Relaxed crystal structures

Mg2ZnO3 (P-3m1), relaxed in r2SCAN:
{"group": "P-3m1", "cell": {"a": 2.991, "c": 7.307}, "sites": [["Mg", "2d", "1/3", "2/3", 0.3341], ["Zn", "1a", 0, 0, 0], ["O", "1b", 0, 0, 0.5], ["O", "2d", "1/3", "2/3", 0.8283]]}

Mg2ZnO3 (Immm), relaxed in r2SCAN:
{"group": "Immm", "cell": {"a": 2.992, "b": 8.963, "c": 4.223}, "sites": [["Zn", "2a", 0, 0, 0], ["Mg", "4g", 0, 0.3342, 0], ["O", "2c", 0.5, 0.5, 0], ["O", "4h", 0, 0.3294, 0.5]]}

La2ZnO4 (Pnma), relaxed in r2SCAN:
{"group": "Pnma", "cell": {"a": 11.389, "b": 3.835, "c": 11.044}, "sites": [["La", "4c", 0.0972, 0.25, 0.1935], ["La", "4c", 0.113, 0.25, 0.5931], ["Zn", "4c", 0.1896, 0.25, 0.8838], ["O", "4c", 0.0177, 0.25, 0.3932], ["O", "4c", 0.0339, 0.25, 0.8268], ["O", "4c", 0.2535, 0.25, 0.0368], ["O", "4c", 0.2799, 0.25, 0.7403]]}

La2ZnO4 (Cmce), relaxed in r2SCAN:
{"group": "Cmce", "cell": {"a": 5.501, "b": 12.594, "c": 5.672}, "sites": [["Zn", "4a", 0, 0, 0], ["La", "8f", 0, 0.3623, 0.0146], ["O", "8e", 0.25, 0.0165, 0.25], ["O", "8f", 0, 0.1822, 0.9326]]}

ZnScGaO4 (R3m), relaxed in r2SCAN:
{"group": "R3m", "cell": {"a": 3.271, "c": 25.517}, "sites": [["Zn", "3a", 0, 0, 0], ["Sc", "3a", 0, 0, 0.2169], ["Ga", "3a", 0, 0, 0.4347], ["O", "3a", 0, 0, 0.102], ["O", "3a", 0, 0, 0.3575], ["O", "3a", 0, 0, 0.5113], ["O", "3a", 0, 0, 0.9234]]}
